Relaxed structures: F-43m BeS(110) on Pnma Ca3AsN(100)

4 cells of BeS(110) on 1 of Ca3AsN(100), with [1-10] along [001]; the film is strained by −2.4% and −2.6% in the plane and +1.5% along its normal. The learned potential PET-MAD placed the film on the substrate, for up to three pairs of terminations. DFT then relaxed up to 6 Å on each side of the interface, with the rest of the substrate held and the rest of the film rigid, and the same atoms of each slab alone.

The interface (14 As, 44 Be, 42 Ca, 14 N and 44 S atoms), relaxed in r2SCAN+rVV10:
158
Lattice="6.6993 0 0 0 9.4959 0 0 0 56" pbc="T T F"
Ca 1.332 4.791 6.943
Ca 1.332 9.459 6.941
Ca 3.407 2.374 8.135
N 3.221 4.778 8.098
Ca 3.675 7.122 8.054
N 3.221 9.465 8.097
As 0.198 2.375 8.238
As 0.127 7.126 8.312
Ca 5.29 0.105 9.448
Ca 5.29 4.642 9.449
Ca 1.936 4.881 10.058
Ca 1.935 9.361 10.057
Ca 0.187 2.374 11.424
As 3.398 2.375 11.355
N 6.686 4.754 11.434
Ca 6.471 7.122 11.425
N 6.686 9.49 11.434
As 3.365 7.123 11.549
Ca 4.825 0.17 12.883
Ca 4.825 4.578 12.883
Ca 1.475 4.918 13.282
Ca 1.475 9.326 13.282
As 6.693 2.374 14.669
Ca 3.583 7.122 14.726
N 3.35 0 14.755
Ca 3.116 2.374 14.784
N 3.35 4.748 14.755
As 0.006 7.122 14.841
Ca 5.224 0.17 16.228
Ca 5.224 4.578 16.228
Ca 1.874 4.918 16.627
Ca 1.874 9.326 16.627
As 3.356 2.374 18.014
N 0 0 18.1
Ca 0.234 2.374 18.129
N 0 4.748 18.1
Ca 6.466 7.122 18.071
As 3.343 7.122 18.186
Ca 4.825 0.17 19.573
Ca 4.825 4.578 19.573
Ca 1.475 4.918 19.972
Ca 1.475 9.326 19.972
N 3.35 0 21.445
As 6.693 2.374 21.36
N 3.35 4.748 21.445
Ca 3.583 7.122 21.416
Ca 3.116 2.374 21.475
As 0.006 7.122 21.531
Ca 5.224 0.17 22.919
Ca 5.224 4.578 22.919
Ca 1.874 4.918 23.317
Ca 1.874 9.326 23.317
As 3.342 2.382 24.623
N 0 0.008 24.77
Ca 0.221 2.373 24.775
N 0.001 4.737 24.767
Ca 6.496 7.123 24.809
As 3.298 7.127 24.871
Ca 4.766 0.185 26.205
Ca 4.769 4.596 26.202
Ca 1.427 4.831 26.735
Ca 1.423 9.415 26.744
As 6.579 2.352 27.831
As 6.512 7.094 27.903
N 3.47 0.057 28.184
N 3.472 4.725 28.179
Ca 3.257 7.128 28.185
Ca 2.938 2.392 28.429
Ca 5.403 0.001 29.31
Ca 5.41 4.669 29.3
S 1.617 2.643 31.408
S 4.945 2.57 31.424
S 4.943 7.349 31.428
S 1.615 7.422 31.402
Be 3.24 1.623 31.903
Be 3.235 6.399 31.885
Be 6.671 6.462 31.927
Be 6.67 1.694 31.954
Be 1.613 3.707 33.211
Be 4.95 3.704 33.236
Be 1.611 8.444 33.216
Be 4.946 8.447 33.244
S 3.278 0.177 33.304
S 6.628 0.177 33.286
S 3.281 4.933 33.282
S 6.629 4.933 33.263
Be 3.272 1.361 35.038
Be 6.626 1.356 35.029
S 1.598 2.57 35
S 4.951 2.567 35.005
Be 3.272 6.104 35.032
Be 6.626 6.099 35.023
S 1.599 7.311 35.005
S 4.951 7.308 35.01
S 3.274 0.184 36.755
S 6.624 0.184 36.755
Be 1.598 3.72 36.755
Be 4.948 3.72 36.755
S 3.274 4.932 36.755
S 6.624 4.932 36.755
Be 1.598 8.468 36.755
Be 4.948 8.468 36.755
Be 3.273 1.346 38.499
Be 6.623 1.346 38.499
S 1.599 2.558 38.5
S 4.949 2.558 38.5
Be 3.273 6.094 38.499
Be 6.623 6.094 38.499
S 1.599 7.306 38.5
S 4.949 7.306 38.5
S 3.274 0.184 40.244
S 6.624 0.184 40.244
Be 1.598 3.72 40.244
Be 4.948 3.72 40.244
S 3.274 4.932 40.244
S 6.624 4.932 40.244
Be 1.598 8.468 40.244
Be 4.948 8.468 40.244
Be 3.273 1.346 41.989
Be 6.623 1.346 41.989
S 1.599 2.558 41.989
S 4.949 2.558 41.989
Be 3.273 6.094 41.989
Be 6.623 6.094 41.989
S 1.599 7.306 41.989
S 4.949 7.306 41.989
S 3.274 0.184 43.734
S 6.624 0.184 43.734
Be 1.598 3.72 43.734
Be 4.948 3.72 43.734
S 3.274 4.932 43.734
S 6.624 4.932 43.734
Be 1.598 8.468 43.734
Be 4.948 8.468 43.734
Be 3.274 1.352 45.448
Be 6.624 1.352 45.448
Be 3.274 6.1 45.448
Be 6.624 6.1 45.448
S 1.6 2.566 45.485
S 4.95 2.566 45.485
S 1.6 7.314 45.485
S 4.95 7.314 45.485
S 3.275 0.183 47.192
S 6.625 0.183 47.192
S 3.275 4.931 47.192
S 6.625 4.931 47.192
Be 1.6 3.718 47.266
Be 4.95 3.718 47.266
Be 1.6 8.466 47.266
Be 4.95 8.466 47.266
Be 3.272 1.689 48.552
Be 6.622 1.689 48.552
Be 3.272 6.437 48.552
Be 6.622 6.437 48.552
S 1.597 2.637 49.062
S 4.947 2.637 49.062
S 1.597 7.385 49.062
S 4.947 7.385 49.062

The strained slab of F-43m BeS(110) alone (44 Be and 44 S atoms), relaxed in r2SCAN+rVV10:
88
Lattice="6.6993 0 0 0 9.4959 0 0 0 30.72" pbc="T T F"
S 1.577 2.639 6.533
S 4.926 2.639 6.533
S 1.577 7.387 6.533
S 4.926 7.387 6.533
Be 3.252 1.676 7.022
Be 6.601 1.676 7.022
Be 3.252 6.424 7.022
Be 6.601 6.424 7.022
Be 1.577 3.725 8.325
Be 4.926 3.725 8.325
Be 1.577 8.473 8.325
Be 4.927 8.473 8.325
S 3.252 0.192 8.405
S 6.601 0.192 8.405
S 3.252 4.94 8.405
S 6.601 4.94 8.405
Be 3.252 1.363 10.15
Be 6.602 1.363 10.15
S 1.577 2.577 10.119
S 4.927 2.577 10.119
S 1.577 7.325 10.119
S 4.927 7.325 10.119
Be 3.252 6.111 10.15
Be 6.602 6.111 10.15
S 3.252 0.192 11.87
S 6.602 0.192 11.87
Be 1.577 3.729 11.87
Be 4.926 3.729 11.87
S 3.252 4.94 11.87
S 6.602 4.94 11.87
Be 1.577 8.477 11.87
Be 4.926 8.477 11.87
Be 3.251 1.355 13.614
Be 6.601 1.355 13.614
S 1.578 2.566 13.615
S 4.927 2.566 13.615
Be 3.251 6.103 13.614
Be 6.601 6.103 13.614
S 1.578 7.314 13.615
S 4.927 7.314 13.615
S 3.252 0.192 15.36
S 6.602 0.192 15.36
Be 1.577 3.729 15.359
Be 4.926 3.729 15.359
S 3.252 4.94 15.36
S 6.602 4.94 15.36
Be 1.577 8.477 15.359
Be 4.926 8.477 15.359
Be 3.251 1.355 17.104
Be 6.601 1.355 17.104
S 1.578 2.566 17.105
S 4.927 2.566 17.105
Be 3.251 6.103 17.104
Be 6.601 6.103 17.104
S 1.578 7.314 17.105
S 4.927 7.314 17.105
S 3.252 0.192 18.849
S 6.602 0.192 18.849
Be 1.577 3.729 18.849
Be 4.926 3.729 18.849
S 3.252 4.94 18.849
S 6.602 4.94 18.849
Be 1.577 8.477 18.849
Be 4.926 8.477 18.849
Be 3.252 1.361 20.563
Be 6.602 1.361 20.563
S 1.578 2.575 20.6
S 4.928 2.575 20.6
Be 3.252 6.109 20.563
Be 6.602 6.109 20.563
S 1.578 7.323 20.6
S 4.928 7.323 20.6
S 3.254 0.191 22.307
S 6.603 0.191 22.307
S 3.254 4.939 22.307
S 6.603 4.939 22.307
Be 1.578 3.727 22.381
Be 4.928 3.727 22.381
Be 1.578 8.475 22.381
Be 4.928 8.475 22.381
Be 3.25 1.698 23.667
Be 6.6 1.698 23.667
Be 3.25 6.446 23.667
Be 6.6 6.446 23.667
S 1.576 2.646 24.177
S 4.925 2.646 24.177
S 1.576 7.394 24.177
S 4.925 7.394 24.177

The interface (14 As, 44 Be, 42 Ca, 14 N and 44 S atoms), relaxed in r2SCAN+rVV10:
158
Lattice="6.6993 0 0 0 9.4959 0 0 0 56" pbc="T T F"
Ca 5.583 0.003 6.882
Ca 1.184 4.774 6.968
N 3.674 9.48 8.026
Ca 3.209 2.331 8.061
N 3.094 4.74 8.096
Ca 3.469 7.116 8.095
As 0.074 2.322 8.289
As 0.004 7.115 8.314
Ca 5.177 4.609 9.483
Ca 1.653 9.379 9.688
Ca 4.991 0.146 9.892
Ca 1.873 4.861 10.074
As 3.349 2.382 11.384
Ca 6.502 7.112 11.429
Ca 0.226 2.372 11.469
N 6.664 4.745 11.472
As 3.325 7.176 11.504
N 0.008 9.489 11.487
Ca 4.825 0.17 12.916
Ca 4.825 4.578 12.916
Ca 1.475 4.918 13.315
Ca 1.475 9.326 13.315
As 6.693 2.374 14.703
N 3.35 0 14.788
Ca 3.116 2.374 14.818
N 3.35 4.748 14.788
Ca 3.583 7.122 14.759
As 0.006 7.122 14.874
Ca 5.224 0.17 16.262
Ca 5.224 4.578 16.262
Ca 1.874 4.918 16.66
Ca 1.874 9.326 16.66
As 3.356 2.374 18.048
N 0 0 18.134
N 0 4.748 18.134
Ca 6.466 7.122 18.104
Ca 0.234 2.374 18.163
As 3.343 7.122 18.219
Ca 4.825 0.17 19.607
Ca 4.825 4.578 19.607
Ca 1.475 4.918 20.005
Ca 1.475 9.326 20.005
As 6.693 2.374 21.393
Ca 3.583 7.122 21.449
N 3.35 0 21.479
Ca 3.116 2.374 21.508
N 3.35 4.748 21.479
As 0.006 7.122 21.564
Ca 5.224 0.17 22.952
Ca 5.224 4.578 22.952
Ca 1.874 4.918 23.351
Ca 1.874 9.326 23.351
N 0.004 0.009 24.786
As 3.376 2.34 24.75
Ca 0.202 2.388 24.847
N 0.028 4.75 24.792
Ca 6.478 7.128 24.817
As 3.344 7.129 24.889
Ca 4.855 4.643 26.266
Ca 1.689 9.373 26.441
Ca 5.028 0.143 26.568
Ca 1.549 4.902 26.775
As 6.692 2.365 27.876
As 6.613 7.147 27.891
N 2.999 0.034 28.337
N 3.607 4.775 28.26
Ca 3.162 2.409 28.384
Ca 3.541 7.191 28.376
Ca 5.561 4.663 29.363
Ca 1.034 9.42 29.437
S 1.621 2.495 31.434
S 4.966 7.239 31.435
S 4.954 2.552 31.478
S 1.632 7.29 31.488
Be 3.297 1.5 31.871
Be 3.292 6.259 31.9
Be 6.629 1.632 32.029
Be 6.656 6.366 32.024
S 3.308 0.087 33.326
S 6.635 0.082 33.325
Be 1.622 3.584 33.257
Be 4.954 3.62 33.284
S 3.278 4.831 33.333
S 6.65 4.826 33.329
Be 4.962 8.335 33.255
Be 1.632 8.369 33.286
S 1.619 2.462 35.046
S 4.967 7.212 35.045
Be 3.298 1.259 35.076
Be 6.64 1.258 35.074
S 4.968 2.471 35.052
Be 3.289 6.008 35.078
Be 6.645 6.006 35.074
S 1.618 7.22 35.053
S 3.294 0.086 36.8
S 6.644 0.086 36.8
Be 1.618 3.623 36.799
Be 4.968 3.623 36.799
S 3.294 4.834 36.8
S 6.644 4.834 36.8
Be 1.618 8.371 36.799
Be 4.968 8.371 36.799
Be 3.293 1.249 38.544
Be 6.643 1.249 38.544
S 1.619 2.46 38.544
S 4.969 2.46 38.544
Be 3.293 5.997 38.544
Be 6.643 5.997 38.544
S 1.619 7.208 38.544
S 4.969 7.208 38.544
S 3.294 0.086 40.289
S 6.644 0.086 40.289
Be 1.618 3.623 40.289
Be 4.968 3.623 40.289
S 3.294 4.834 40.289
S 6.644 4.834 40.289
Be 1.618 8.371 40.289
Be 4.968 8.371 40.289
Be 3.293 1.249 42.034
Be 6.643 1.249 42.034
S 1.619 2.46 42.034
S 4.969 2.46 42.034
Be 3.293 5.997 42.034
Be 6.643 5.997 42.034
S 1.619 7.208 42.034
S 4.969 7.208 42.034
S 3.294 0.086 43.779
S 6.644 0.086 43.779
Be 1.618 3.623 43.779
Be 4.968 3.623 43.779
S 3.294 4.834 43.779
S 6.644 4.834 43.779
Be 1.618 8.371 43.779
Be 4.968 8.371 43.779
Be 3.294 1.255 45.493
Be 6.644 1.255 45.493
S 1.62 2.469 45.53
S 4.969 2.469 45.53
Be 3.294 6.003 45.493
Be 6.644 6.003 45.493
S 1.62 7.217 45.53
S 4.969 7.217 45.53
S 3.295 0.085 47.237
S 6.645 0.085 47.237
S 3.295 4.833 47.237
S 6.645 4.833 47.237
Be 1.62 3.62 47.311
Be 4.97 3.62 47.311
Be 1.62 8.368 47.311
Be 4.97 8.368 47.311
Be 3.292 1.592 48.597
Be 6.641 1.592 48.597
Be 3.292 6.34 48.597
Be 6.641 6.34 48.597
S 1.617 2.54 49.107
S 4.967 2.54 49.107
S 1.617 7.288 49.107
S 4.967 7.288 49.107
